Relaxed structures: F-43m ZrCoBi(110) on R3m KNO3(11-20)

3 cells of ZrCoBi(110) on 3 of KNO3(11-20), with [1-10] along [1-10-1]; the film is strained by +0.8% and −4.6% in the plane and +2.4% along its normal. The learned potential PET-MAD placed the film on the substrate, for up to three pairs of terminations. DFT then relaxed up to 6 Å on each side of the interface, with the rest of the substrate held and the rest of the film rigid, and the same atoms of each slab alone.

The interface (33 Bi, 33 Co, 21 K, 21 N, 63 O and 33 Zr atoms), relaxed in r2SCAN+rVV10:
204
Lattice="4.1699 0 0 -0.4121 18.5978 0 0 0 57.6" pbc="T T F"
O 3.28 4.579 7.223
O 0.363 10.778 7.223
O 1.616 16.977 7.223
K 4.117 0.008 8.084
O 3.956 2.702 8.076
N 3.261 3.734 8.146
K 1.2 6.207 8.084
O 1.038 8.901 8.076
N 0.344 9.934 8.146
K 2.452 12.407 8.084
O 2.291 15.1 8.076
N 1.596 16.133 8.146
O 2.562 3.95 9.17
O 3.814 10.15 9.17
O 0.897 16.349 9.17
O 1.946 0.816 9.734
O 3.199 7.015 9.734
O 0.282 13.214 9.734
N 2.418 0.388 10.811
K 0.573 3.033 10.816
O 0.461 5.784 10.797
N 3.671 6.587 10.811
K 1.825 9.232 10.816
O 1.714 11.983 10.797
N 0.753 12.786 10.811
K 3.078 15.431 10.816
O 2.966 18.183 10.797
O 1.962 0.8 11.902
O 3.215 6.999 11.902
O 0.297 13.198 11.902
O 2.593 3.922 12.474
O 3.846 10.122 12.474
O 0.928 16.321 12.474
O 4.017 2.677 13.566
N 3.058 3.496 13.566
K 1.193 6.131 13.566
O 1.1 8.876 13.566
N 0.14 9.695 13.566
K 2.446 12.33 13.566
O 2.352 15.075 13.566
N 1.393 15.894 13.566
K 3.698 18.529 13.566
O 2.593 3.922 14.658
O 3.846 10.122 14.658
O 0.928 16.321 14.658
O 1.967 0.823 15.192
O 3.219 7.022 15.192
O 0.302 13.221 15.192
N 2.432 0.396 16.284
K 0.567 3.031 16.284
O 0.473 5.776 16.284
N 3.684 6.596 16.284
K 1.819 9.231 16.284
O 1.726 11.976 16.284
N 0.767 12.795 16.284
K 3.072 15.43 16.284
O 2.979 18.175 16.284
O 1.967 0.823 17.377
O 3.219 7.022 17.377
O 0.302 13.221 17.377
O 2.593 3.922 17.91
O 3.846 10.122 17.91
O 0.928 16.321 17.91
O 4.017 2.677 19.002
N 3.058 3.496 19.002
K 1.193 6.131 19.002
O 1.1 8.876 19.002
N 0.14 9.695 19.002
K 2.446 12.33 19.002
O 2.352 15.075 19.002
N 1.393 15.894 19.002
K 3.698 18.529 19.002
O 2.593 3.922 20.095
O 3.846 10.122 20.095
O 0.928 16.321 20.095
O 1.922 0.837 20.61
O 3.341 6.977 20.75
O 0.252 13.228 20.73
N 2.304 0.37 21.707
K 0.685 3.09 21.703
K 1.762 9.181 21.745
O 2.849 18.162 21.748
O 0.686 5.784 21.756
N 3.9 6.596 21.807
O 1.651 11.982 21.828
N 0.696 12.791 21.821
K 2.966 15.406 21.834
O 1.753 0.748 22.772
O 3.539 7.064 22.911
O 0.211 13.206 22.903
O 3.769 10.047 23.288
O 2.871 3.644 23.498
O 0.823 16.311 23.54
K 3.838 0.087 24.41
N 3.499 3.102 24.434
N 3.735 9.572 24.44
K 1.79 5.958 24.597
K 2.242 12.219 24.618
N 1.019 15.885 24.71
O 1.837 15.002 24.974
O 0.01 3.924 25.145
O 0.213 10.282 25.286
O 0.353 16.46 25.654
O 2.197 4.079 26.951
O 2.207 10.245 27.063
Zr 0.134 3.975 27.429
Zr 0.111 10.2 27.54
Bi 0.384 1.009 27.659
Bi 0.155 7.155 27.771
Bi 0.078 13.393 27.802
Zr 0.028 16.545 27.831
Co 2.242 5.666 27.935
Co 2.175 11.882 27.961
Co 2.071 18.006 28.024
Co 0.275 2.587 29.927
Zr 2.426 0.99 29.961
Bi 2.343 4.134 30.032
Zr 2.249 7.251 30.01
Co 0.142 8.795 29.975
Zr 2.147 13.425 30.043
Co 0.034 14.961 30.032
Bi 2.216 10.345 30.075
Bi 2.104 16.497 30.094
Bi 0.347 1.07 32.223
Zr 0.254 4.127 32.249
Co 2.301 5.644 32.247
Bi 0.192 7.258 32.243
Zr 0.122 10.326 32.271
Co 2.173 11.841 32.273
Bi 0.069 13.453 32.265
Zr -0.004 16.534 32.277
Co 2.042 18.064 32.271
Zr 2.413 1.017 34.483
Co 0.293 2.556 34.482
Bi 2.359 4.15 34.483
Zr 2.275 7.216 34.483
Co 0.156 8.755 34.482
Bi 2.221 10.349 34.483
Zr 2.138 13.415 34.483
Co 0.019 14.954 34.482
Bi 2.084 16.548 34.483
Bi 0.343 1.05 36.716
Zr 0.259 4.117 36.716
Co 2.31 5.655 36.715
Bi 0.205 7.249 36.716
Zr 0.122 10.316 36.716
Co 2.172 11.855 36.715
Bi 0.068 13.448 36.716
Zr -0.016 16.515 36.716
Co 2.035 18.054 36.715
Zr 2.413 1.017 38.949
Co 0.293 2.556 38.948
Bi 2.359 4.15 38.948
Zr 2.275 7.216 38.949
Co 0.156 8.755 38.948
Bi 2.221 10.349 38.948
Zr 2.138 13.415 38.949
Co 0.019 14.954 38.948
Bi 2.084 16.548 38.948
Bi 0.343 1.05 41.181
Zr 0.259 4.117 41.182
Co 2.31 5.655 41.181
Bi 0.205 7.249 41.181
Zr 0.122 10.316 41.182
Co 2.172 11.855 41.181
Bi 0.068 13.448 41.181
Zr -0.016 16.515 41.182
Co 2.035 18.054 41.181
Zr 2.413 1.017 43.414
Co 0.293 2.556 43.413
Bi 2.359 4.15 43.414
Zr 2.275 7.216 43.414
Co 0.156 8.755 43.413
Bi 2.221 10.349 43.414
Zr 2.138 13.415 43.414
Co 0.019 14.954 43.413
Bi 2.084 16.548 43.414
Zr 0.261 4.132 45.604
Co 2.308 5.662 45.604
Zr 0.123 10.331 45.604
Co 2.171 11.861 45.604
Zr -0.014 16.531 45.604
Co 2.034 18.06 45.604
Bi 0.341 1.067 45.662
Bi 0.203 7.267 45.662
Bi 0.066 13.466 45.662
Bi 2.358 4.13 47.788
Bi 2.221 10.329 47.788
Bi 2.084 16.528 47.788
Zr 2.407 1.017 47.939
Co 0.289 2.588 47.888
Zr 2.27 7.216 47.939
Co 0.152 8.787 47.888
Zr 2.132 13.416 47.939
Co 0.015 14.986 47.888
Co 2.301 5.662 49.867
Co 2.164 11.862 49.867
Co 2.026 18.061 49.867
Zr 0.259 4.151 49.976
Zr 0.122 10.35 49.976
Zr -0.015 16.549 49.976
Bi 0.345 1.096 50.325
Bi 0.208 7.295 50.325
Bi 0.07 13.494 50.325

The strained slab of F-43m ZrCoBi(110) alone (33 Bi, 33 Co and 33 Zr atoms), relaxed in r2SCAN+rVV10:
99
Lattice="4.1699 0 0 -0.4121 18.5978 0 0 0 35.84" pbc="T T F"
Bi 0.357 1.168 6.527
Bi 0.22 7.367 6.527
Bi 0.082 13.566 6.527
Zr 0.275 4.218 6.906
Zr 0.137 10.417 6.906
Zr 0 16.616 6.906
Co 2.324 5.677 6.989
Co 2.186 11.876 6.989
Co 2.049 18.076 6.989
Zr 2.411 0.98 8.925
Zr 2.274 7.179 8.925
Zr 2.136 13.378 8.925
Co 0.292 2.59 8.956
Co 0.155 8.789 8.956
Co 0.017 14.988 8.956
Bi 2.363 4.103 9.076
Bi 2.226 10.302 9.076
Bi 2.089 16.502 9.076
Bi 0.342 1.059 11.197
Co 2.311 5.649 11.249
Bi 0.205 7.258 11.197
Co 2.173 11.849 11.249
Bi 0.067 13.458 11.197
Co 2.036 18.048 11.249
Zr 0.264 4.131 11.255
Zr 0.127 10.33 11.255
Zr -0.01 16.529 11.255
Zr 2.415 1.014 13.455
Co 0.296 2.552 13.454
Bi 2.361 4.146 13.455
Zr 2.277 7.213 13.455
Co 0.158 8.752 13.454
Bi 2.224 10.345 13.455
Zr 2.14 13.412 13.455
Co 0.021 14.951 13.454
Bi 2.086 16.545 13.455
Bi 0.345 1.047 15.688
Zr 0.261 4.113 15.688
Co 2.312 5.652 15.687
Bi 0.207 7.246 15.688
Zr 0.124 10.313 15.688
Co 2.175 11.851 15.687
Bi 0.07 13.445 15.688
Zr -0.014 16.512 15.688
Co 2.037 18.05 15.687
Zr 2.415 1.014 17.921
Co 0.296 2.552 17.92
Bi 2.361 4.146 17.921
Zr 2.277 7.213 17.921
Co 0.158 8.752 17.92
Bi 2.224 10.345 17.921
Zr 2.14 13.412 17.921
Co 0.021 14.951 17.92
Bi 2.086 16.545 17.921
Bi 0.345 1.047 20.154
Zr 0.261 4.113 20.154
Co 2.312 5.652 20.153
Bi 0.207 7.246 20.154
Zr 0.124 10.313 20.154
Co 2.175 11.851 20.153
Bi 0.07 13.445 20.154
Zr -0.014 16.512 20.154
Co 2.037 18.05 20.153
Zr 2.415 1.014 22.387
Co 0.296 2.552 22.386
Bi 2.361 4.146 22.387
Zr 2.277 7.213 22.387
Co 0.158 8.752 22.386
Bi 2.224 10.345 22.387
Zr 2.14 13.412 22.387
Co 0.021 14.951 22.386
Bi 2.086 16.545 22.387
Bi 0.343 1.064 24.634
Zr 0.263 4.129 24.576
Co 2.311 5.658 24.576
Bi 0.206 7.263 24.634
Zr 0.125 10.328 24.576
Co 2.173 11.858 24.576
Bi 0.068 13.463 24.634
Zr -0.012 16.527 24.576
Co 2.036 18.057 24.576
Bi 2.361 4.126 26.76
Bi 2.223 10.326 26.76
Bi 2.086 16.525 26.76
Zr 2.41 1.014 26.911
Co 0.291 2.584 26.86
Zr 2.272 7.213 26.911
Co 0.154 8.784 26.86
Zr 2.135 13.412 26.911
Co 0.017 14.983 26.86
Co 2.303 5.659 28.839
Co 2.166 11.858 28.839
Co 2.029 18.058 28.839
Zr 0.262 4.147 28.948
Zr 0.124 10.347 28.948
Zr -0.013 16.546 28.948
Bi 0.347 1.092 29.297
Bi 0.21 7.292 29.297
Bi 0.073 13.491 29.297
